Relaxed crystal structures

Li2SrCdN2 (R-3m), relaxed in r2SCAN:
{"group": "R-3m", "cell": {"a": 3.764, "c": 21.791}, "sites": [["Cd", "3a", 0, 0, 0], ["Sr", "3b", 0, 0, 0.5], ["N", "6c", 0, 0, 0.0948], ["Li", "6c", 0, 0, 0.2546]]}

Li2SrZnN2 (R-3m), relaxed in r2SCAN:
{"group": "R-3m", "cell": {"a": 3.776, "c": 20.303}, "sites": [["Zn", "3a", 0, 0, 0], ["Sr", "3b", 0, 0, 0.5], ["N", "6c", 0, 0, 0.0897], ["Li", "6c", 0, 0, 0.2628]]}

NaLiZn2N2 (P-4m2), relaxed in r2SCAN:
{"group": "P-4m2", "cell": {"a": 3.588, "c": 5.078}, "sites": [["Zn", "1a", 0, 0, 0], ["Li", "1b", 0.5, 0.5, 0], ["Zn", "1c", 0.5, 0.5, 0.5], ["Na", "1d", 0, 0, 0.5], ["N", "2g", 0, 0.5, 0.2329]]}

NaLiZn2N2 (R-3m), relaxed in r2SCAN:
{"group": "R-3m", "cell": {"a": 3.401, "c": 23.386}, "sites": [["Li", "3a", 0, 0, 0], ["Na", "3b", 0, 0, 0.5], ["N", "6c", 0, 0, 0.0844], ["Zn", "6c", 0, 0, 0.254]]}

LiZn4N3 (Imm2), relaxed in r2SCAN:
{"group": "Imm2", "cell": {"a": 3.27, "b": 10.787, "c": 4.976}, "sites": [["N", "2a", 0, 0, 0], ["N", "4d", 0, 0.3286, -0.0382], ["Li", "2b", 0, 0.5, 0.7262], ["Zn", "4d", 0, 0.1733, 0.1889], ["Zn", "4d", 0, 0.1163, 0.6922]]}

LiZn4N3 (Cm), relaxed in r2SCAN:
{"group": "Cm", "cell": {"a": 11.997, "b": 3.296, "c": 4.946, "beta": 116.03}, "sites": [["N", "2a", 0, 0, 0], ["N", "2a", 0.3314, 0, 0.2956], ["N", "2a", 0.6687, 0, 0.6475], ["Zn", "2a", 0.1848, 0, 0.3855], ["Zn", "2a", 0.432, 0, 0.7287], ["Zn", "2a", 0.8229, 0, 0.0634], ["Zn", "2a", 0.119, 0, 0.8121], ["Li", "2a", 0.5039, 0, 0.28]]}
